Relaxed structures from a DFT study of the hcp Ru(0001) / 7 atomic planes of Ta-terminated WC-type TaN(0001) / hcp Ru(0001) junction

They can include metastable forms and reference structures, such as a clean host or a free molecule. Learned potentials proposed many of the starting structures, and made any amorphous part.

The stack (N39Ru159Ta52), relaxed in r2SCAN under constraints:
250
Lattice="10.7408 0 0 -5.3704 9.3018 0 0 0 44" pbc="T T F"
Ru 0 1.55 6.5
Ru 2.685 1.55 6.5
Ru 5.37 1.55 6.5
Ru 8.056 1.55 6.5
Ru -1.343 3.876 6.5
Ru 1.343 3.876 6.5
Ru 4.028 3.876 6.5
Ru 6.713 3.876 6.5
Ru -2.685 6.201 6.5
Ru 0 6.201 6.5
Ru 2.685 6.201 6.5
Ru 5.37 6.201 6.5
Ru -4.028 8.527 6.5
Ru -1.343 8.527 6.5
Ru 1.343 8.527 6.5
Ru 4.028 8.527 6.5
Ru 0 0 8.639
Ru 2.685 0 8.639
Ru 5.37 0 8.639
Ru 8.056 0 8.639
Ru -1.343 2.325 8.639
Ru 1.343 2.325 8.639
Ru 4.028 2.325 8.639
Ru 6.713 2.325 8.639
Ru -2.685 4.651 8.639
Ru 0 4.651 8.639
Ru 2.685 4.651 8.639
Ru 5.37 4.651 8.639
Ru -4.028 6.976 8.639
Ru -1.343 6.976 8.639
Ru 1.343 6.976 8.639
Ru 4.028 6.976 8.639
Ru 5.375 1.539 10.779
Ru 8.059 1.539 10.761
Ru 0.009 1.555 10.773
Ru 2.692 1.561 10.779
Ru -1.343 3.875 10.752
Ru 1.35 3.884 10.761
Ru 4.036 3.874 10.786
Ru 6.713 3.865 10.773
Ru -2.697 6.204 10.761
Ru -0.01 6.206 10.773
Ru 2.681 6.198 10.788
Ru 5.373 6.2 10.788
Ru -4.03 8.534 10.786
Ru -1.356 8.527 10.779
Ru 1.336 8.52 10.786
Ru 4.028 8.531 10.787
Ru 0.002 0.035 12.914
Ru 2.678 0.03 12.915
Ru 4.055 2.318 12.915
Ru 6.727 2.278 12.903
Ru -1.333 2.371 12.861
Ru 1.377 2.363 12.903
Ru -2.649 4.62 12.861
Ru -0.044 4.638 12.862
Ru 5.401 4.633 12.913
Ru 2.716 4.657 12.919
Ru -1.392 6.989 12.904
Ru 1.31 6.961 12.914
Ru 4.026 6.977 12.903
Ru 6.692 7.001 12.919
Ru -0.023 9.282 12.915
Ru 2.675 9.273 12.919
Ru 8.215 1.524 15.008
Ru 0.012 1.769 15.016
Ru 6.896 3.756 15.015
Ru 1.286 4.027 15.01
Ru -2.793 6.077 15.009
Ru -0.199 6.102 15.017
Ru 5.401 1.471 15.082
Ru 2.738 1.619 15.084
Ru 4.133 3.89 15.102
Ru 2.723 6.242 15.056
Ru 5.314 6.214 15.054
Ru 1.302 8.428 15.106
Ru -1.429 8.539 15.084
Ru 4.04 8.473 15.055
Ru -4.096 8.606 15.105
Ta -1.349 3.875 17.123
Ta 2.396 0.277 17.336
Ta 10.185 0.96 17.312
Ta 7.249 1.774 17.309
Ta 4.402 2.431 17.337
Ta 1.541 3.071 17.314
Ta 6.472 4.644 17.315
Ta 3.603 5.29 17.331
Ta 0.78 6.017 17.315
Ta -2.096 6.78 17.313
Ta 5.69 7.452 17.33
Ta 2.774 8.177 17.329
Ta -0.105 8.917 17.336
N -0.127 2.668 18.719
N 7.736 3.42 18.718
N -0.913 5.536 18.721
N 8.536 0.548 18.772
N 5.654 1.258 18.815
N 2.785 1.947 18.818
N 4.843 4.11 18.801
N 1.96 4.795 18.779
N 6.941 6.278 18.778
N 4.023 6.973 18.779
N 1.131 7.695 18.798
N -1.747 8.418 18.816
N -4.649 9.118 18.797
Ta -1.348 3.876 20.132
Ta 2.367 0.295 20.212
Ta -0.532 1.015 20.18
Ta 7.322 1.735 20.184
Ta 4.432 2.445 20.213
Ta 1.539 3.153 20.192
Ta 6.507 4.596 20.187
Ta 3.612 5.301 20.202
Ta 0.722 6.013 20.187
Ta -2.166 6.736 20.191
Ta 5.677 7.454 20.198
Ta 2.78 8.166 20.194
Ta -0.108 8.882 20.21
N 8.563 0.538 21.617
N 5.671 1.251 21.638
N 2.775 1.968 21.646
N -0.117 2.69 21.61
N 7.748 3.403 21.609
N 4.852 4.112 21.64
N 1.959 4.826 21.634
N -0.931 5.538 21.616
N 6.919 6.257 21.633
N 4.026 6.971 21.631
N 1.131 7.686 21.631
N -1.764 8.403 21.644
N -4.658 9.122 21.631
Ta -1.347 3.878 23.049
Ta 2.359 0.298 23.08
Ta -0.528 1.018 23.052
Ta 7.325 1.726 23.053
Ta 4.429 2.439 23.083
Ta 1.539 3.166 23.073
Ta 6.506 4.582 23.068
Ta 3.617 5.302 23.079
Ta 0.724 6.025 23.068
Ta -2.173 6.734 23.069
Ta 5.677 7.449 23.069
Ta 2.787 8.167 23.058
Ta -0.113 8.881 23.075
N 8.565 0.537 24.443
N 5.676 1.227 24.473
N 2.748 1.978 24.506
N -0.134 2.695 24.462
N 7.745 3.371 24.46
N 4.856 4.081 24.505
N 1.981 4.85 24.502
N -0.926 5.553 24.488
N 6.921 6.245 24.494
N 4.044 6.988 24.472
N 1.153 7.705 24.468
N -1.776 8.406 24.499
N -4.68 9.134 24.468
Ta -0.571 1.039 25.933
Ta 7.329 1.675 25.935
Ta -1.388 3.882 25.949
Ta -2.172 6.734 25.936
Ta 2.83 8.198 25.937
Ta 2.296 0.325 25.959
Ta 4.408 2.333 25.959
Ta 1.456 3.235 25.952
Ta 6.514 4.513 25.953
Ta 3.719 5.339 25.957
Ta 0.777 6.068 25.953
Ta 5.703 7.482 25.958
Ta -0.096 8.844 25.96
Ru 0.561 0.466 28.214
Ru 8.572 0.537 28.2
Ru 5.898 0.649 28.218
Ru -0.733 2.795 28.215
Ru 7.268 2.937 28.215
Ru -2.188 5.225 28.219
Ru -3.47 7.507 28.218
Ru -0.855 7.477 28.219
Ru 1.773 7.505 28.215
Ru 4.438 7.464 28.216
Ru 3.297 0.53 28.268
Ru 0.462 5.108 28.268
Ru 5.847 5.272 28.268
Ru 1.961 2.777 28.36
Ru 4.57 2.991 28.365
Ru 3.077 5.141 28.365
Ru 1.872 1.271 30.425
Ru 4.576 1.337 30.422
Ru 7.252 1.332 30.386
Ru 9.92 1.283 30.385
Ru 0.524 3.597 30.42
Ru 8.603 3.626 30.375
Ru 5.918 3.668 30.426
Ru -0.831 5.955 30.385
Ru 1.818 5.972 30.426
Ru 4.507 5.977 30.422
Ru 7.225 5.97 30.386
Ru -2.16 8.288 30.385
Ru 0.511 8.318 30.375
Ru 3.174 8.298 30.385
Ru 5.863 8.268 30.375
Ru 3.204 3.637 30.475
Ru 0.513 0.522 32.528
Ru 3.213 0.531 32.535
Ru 5.897 0.543 32.526
Ru 8.572 0.536 32.523
Ru -0.823 2.85 32.526
Ru 7.244 2.866 32.528
Ru -2.169 5.184 32.519
Ru 0.507 5.179 32.535
Ru 5.886 5.199 32.534
Ru -3.513 7.515 32.52
Ru -0.823 7.513 32.519
Ru 1.849 7.522 32.528
Ru 4.533 7.517 32.526
Ru 1.856 2.844 32.552
Ru 4.561 2.867 32.553
Ru 3.189 5.198 32.553
Ru 1.86 1.311 34.672
Ru 4.545 1.311 34.672
Ru 7.23 1.311 34.672
Ru 9.916 1.311 34.672
Ru 0.517 3.637 34.672
Ru 3.203 3.637 34.672
Ru 5.888 3.637 34.672
Ru 8.573 3.637 34.672
Ru -0.825 5.962 34.672
Ru 1.86 5.962 34.672
Ru 4.545 5.962 34.672
Ru 7.23 5.962 34.672
Ru -2.168 8.287 34.672
Ru 0.517 8.287 34.672
Ru 3.203 8.287 34.672
Ru 5.888 8.287 34.672
Ru 0.517 0.536 36.811
Ru 3.203 0.536 36.811
Ru 5.888 0.536 36.811
Ru 8.573 0.536 36.811
Ru -0.825 2.861 36.811
Ru 1.86 2.861 36.811
Ru 4.545 2.861 36.811
Ru 7.23 2.861 36.811
Ru -2.168 5.187 36.811
Ru 0.517 5.187 36.811
Ru 3.203 5.187 36.811
Ru 5.888 5.187 36.811
Ru -3.51 7.512 36.811
Ru -0.825 7.512 36.811
Ru 1.86 7.512 36.811
Ru 4.545 7.512 36.811

One of the parted halves (N39Ru80Ta52), relaxed in r2SCAN with the first 32 atoms held:
171
Lattice="10.7408 0 0 -5.3704 9.3018 0 0 0 44" pbc="T T F"
Ru 0 1.55 6.5
Ru 2.685 1.55 6.5
Ru 5.37 1.55 6.5
Ru 8.056 1.55 6.5
Ru -1.343 3.876 6.5
Ru 1.343 3.876 6.5
Ru 4.028 3.876 6.5
Ru 6.713 3.876 6.5
Ru -2.685 6.201 6.5
Ru 0 6.201 6.5
Ru 2.685 6.201 6.5
Ru 5.37 6.201 6.5
Ru -4.028 8.527 6.5
Ru -1.343 8.527 6.5
Ru 1.343 8.527 6.5
Ru 4.028 8.527 6.5
Ru 0 0 8.639
Ru 2.685 0 8.639
Ru 5.37 0 8.639
Ru 8.056 0 8.639
Ru -1.343 2.325 8.639
Ru 1.343 2.325 8.639
Ru 4.028 2.325 8.639
Ru 6.713 2.325 8.639
Ru -2.685 4.651 8.639
Ru 0 4.651 8.639
Ru 2.685 4.651 8.639
Ru 5.37 4.651 8.639
Ru -4.028 6.976 8.639
Ru -1.343 6.976 8.639
Ru 1.343 6.976 8.639
Ru 4.028 6.976 8.639
Ru 5.371 1.55 10.791
Ru -0.012 1.555 10.784
Ru 2.682 1.552 10.791
Ru 8.043 1.56 10.782
Ru -1.345 3.875 10.788
Ru 1.338 3.862 10.784
Ru 4.037 3.87 10.778
Ru 6.72 3.882 10.785
Ru -2.672 6.205 10.784
Ru 0.001 6.188 10.784
Ru 2.682 6.184 10.759
Ru 5.386 6.206 10.76
Ru -4.03 8.537 10.776
Ru -1.345 8.523 10.791
Ru 1.33 8.518 10.774
Ru 4.014 8.537 10.756
Ru 4.031 6.975 12.836
Ru 2.68 0.007 12.925
Ru 8.011 0.008 12.879
Ru 10.703 0.015 12.887
Ru 1.317 2.305 12.936
Ru 4.033 2.325 12.927
Ru 9.367 2.334 12.924
Ru 6.704 2.354 12.935
Ru 0.002 4.621 12.926
Ru 2.697 4.611 12.889
Ru -2.666 4.669 12.927
Ru 5.399 4.676 12.893
Ru 1.349 6.935 12.888
Ru -3.998 7.005 12.888
Ru -1.314 6.963 12.934
Ru -0.006 9.292 12.925
Ru 3.906 8.486 14.931
Ru 4.116 3.866 15.048
Ru 2.789 6.12 14.954
Ru 5.397 6.331 14.959
Ru 1.291 8.443 15.038
Ru -4.071 8.614 15.04
Ru -0.111 1.498 15.094
Ru 2.721 1.544 15.092
Ru 5.335 1.513 15.09
Ru 7.963 1.533 15.092
Ru 1.386 3.807 15.099
Ru -1.351 3.872 15.111
Ru 6.718 3.981 15.097
Ru 0.091 6.129 15.09
Ru -2.643 6.27 15.097
Ru -1.363 8.561 15.094
Ta 6.946 0.084 17.357
Ta 3.996 0.749 17.374
Ta 1.134 1.492 17.356
Ta 9 2.211 17.375
Ta 6.073 2.859 17.354
Ta 3.1 3.636 17.357
Ta 0.228 4.352 17.375
Ta -2.615 4.99 17.376
Ta 5.204 5.647 17.358
Ta 2.251 6.545 17.358
Ta -0.591 7.196 17.354
Ta -3.432 7.824 17.354
Ta 4.516 8.648 17.353
N 2.348 0.255 18.815
N -0.528 0.998 18.839
N 7.322 1.719 18.844
N 4.394 2.419 18.816
N 1.491 3.144 18.845
N 6.472 4.54 18.843
N 3.546 5.29 18.81
N 0.664 6.006 18.844
N -2.201 6.683 18.846
N 5.651 7.391 18.809
N 2.777 8.162 18.806
N -0.129 8.868 18.817
N -1.377 3.85 18.867
Ta 6.891 0.038 20.238
Ta 3.994 0.747 20.239
Ta 1.105 1.459 20.243
Ta 6.055 2.893 20.244
Ta 3.158 3.611 20.239
Ta 5.226 5.751 20.236
Ta 2.338 6.479 20.235
Ta -0.55 7.191 20.244
Ta -3.44 7.893 20.238
Ta 4.413 8.615 20.233
Ta 8.956 2.178 20.254
Ta 0.272 4.329 20.255
Ta -2.62 5.036 20.255
N 2.342 0.266 21.678
N -0.547 0.981 21.684
N 7.298 1.701 21.685
N 4.403 2.417 21.678
N 1.514 3.131 21.685
N -1.377 3.847 21.694
N 6.466 4.561 21.685
N 3.576 5.28 21.677
N 0.689 5.999 21.685
N -2.203 6.71 21.685
N 5.645 7.421 21.676
N 2.757 8.143 21.676
N -0.136 8.859 21.678
Ta 6.886 0.032 23.12
Ta 3.993 0.747 23.12
Ta 1.102 1.461 23.122
Ta 8.951 2.177 23.127
Ta 6.057 2.893 23.123
Ta 3.165 3.609 23.12
Ta 0.275 4.325 23.128
Ta -2.618 5.039 23.128
Ta 5.23 5.755 23.119
Ta 2.34 6.473 23.119
Ta -0.551 7.188 23.123
Ta -3.443 7.901 23.12
Ta 4.407 8.617 23.119
N 2.341 0.269 24.52
N -0.55 0.983 24.522
N 7.297 1.7 24.522
N 4.405 2.416 24.52
N 1.515 3.131 24.522
N -1.378 3.847 24.526
N 6.469 4.563 24.522
N 3.579 5.279 24.519
N 0.689 5.996 24.522
N -2.204 6.71 24.522
N 5.645 7.424 24.518
N 2.754 8.141 24.518
N -0.138 8.857 24.52
Ta 6.884 0.03 25.987
Ta 3.992 0.746 25.986
Ta 1.101 1.461 25.988
Ta 8.95 2.176 25.991
Ta 6.057 2.893 25.988
Ta 3.167 3.608 25.987
Ta 0.275 4.324 25.991
Ta -2.618 5.04 25.991
Ta 5.231 5.755 25.986
Ta 2.341 6.471 25.986
Ta -0.552 7.187 25.988
Ta -3.444 7.902 25.987
Ta 4.406 8.616 25.986

One of the parted halves (Ru80), relaxed in r2SCAN with the first 32 atoms held:
80
Lattice="10.7408 0 0 -5.3704 9.3018 0 0 0 44" pbc="T T F"
Ru -0.619 2.143 34.723
Ru 2.066 2.143 34.723
Ru 4.752 2.143 34.723
Ru 7.437 2.143 34.723
Ru -1.961 4.468 34.723
Ru 0.724 4.468 34.723
Ru 3.409 4.468 34.723
Ru 6.094 4.468 34.723
Ru -3.304 6.794 34.723
Ru -0.619 6.794 34.723
Ru 2.066 6.794 34.723
Ru 4.752 6.794 34.723
Ru -4.647 9.119 34.723
Ru -1.961 9.119 34.723
Ru 0.724 9.119 34.723
Ru 3.409 9.119 34.723
Ru 0.724 1.367 36.862
Ru 3.409 1.367 36.862
Ru 6.094 1.367 36.862
Ru 8.779 1.367 36.862
Ru -0.619 3.693 36.862
Ru 2.066 3.693 36.862
Ru 4.752 3.693 36.862
Ru 7.437 3.693 36.862
Ru -1.961 6.018 36.862
Ru 0.724 6.018 36.862
Ru 3.409 6.018 36.862
Ru 6.094 6.018 36.862
Ru -3.304 8.344 36.862
Ru -0.619 8.344 36.862
Ru 2.066 8.344 36.862
Ru 4.752 8.344 36.862
Ru 0.723 1.367 28.365
Ru 3.409 1.366 28.365
Ru 6.094 1.367 28.365
Ru 8.78 1.367 28.365
Ru -0.618 3.692 28.365
Ru 2.066 3.693 28.365
Ru 4.751 3.692 28.364
Ru 7.436 3.692 28.365
Ru -1.961 6.018 28.365
Ru 0.724 6.017 28.364
Ru 3.409 6.017 28.365
Ru 6.094 6.017 28.365
Ru -3.304 8.343 28.365
Ru -0.619 8.343 28.365
Ru 2.066 8.343 28.365
Ru 4.751 8.343 28.365
Ru -0.619 2.143 30.428
Ru 2.067 2.143 30.428
Ru 4.751 2.143 30.428
Ru 7.437 2.143 30.428
Ru -1.962 4.468 30.427
Ru 0.724 4.468 30.429
Ru 3.409 4.468 30.428
Ru 6.094 4.468 30.429
Ru -3.304 6.794 30.428
Ru -0.619 6.794 30.428
Ru 2.066 6.794 30.428
Ru 4.752 6.794 30.428
Ru -4.646 9.119 30.428
Ru -1.961 9.119 30.429
Ru 0.724 9.119 30.427
Ru 3.409 9.119 30.428
Ru 0.723 1.366 32.584
Ru 3.409 1.366 32.584
Ru 6.094 1.366 32.584
Ru 8.779 1.366 32.584
Ru -0.619 3.692 32.583
Ru 2.066 3.692 32.583
Ru 4.751 3.692 32.584
Ru 7.436 3.692 32.583
Ru -1.962 6.017 32.583
Ru 0.723 6.017 32.584
Ru 3.409 6.017 32.583
Ru 6.094 6.017 32.584
Ru -3.304 8.343 32.584
Ru -0.619 8.343 32.584
Ru 2.066 8.343 32.583
Ru 4.751 8.343 32.583
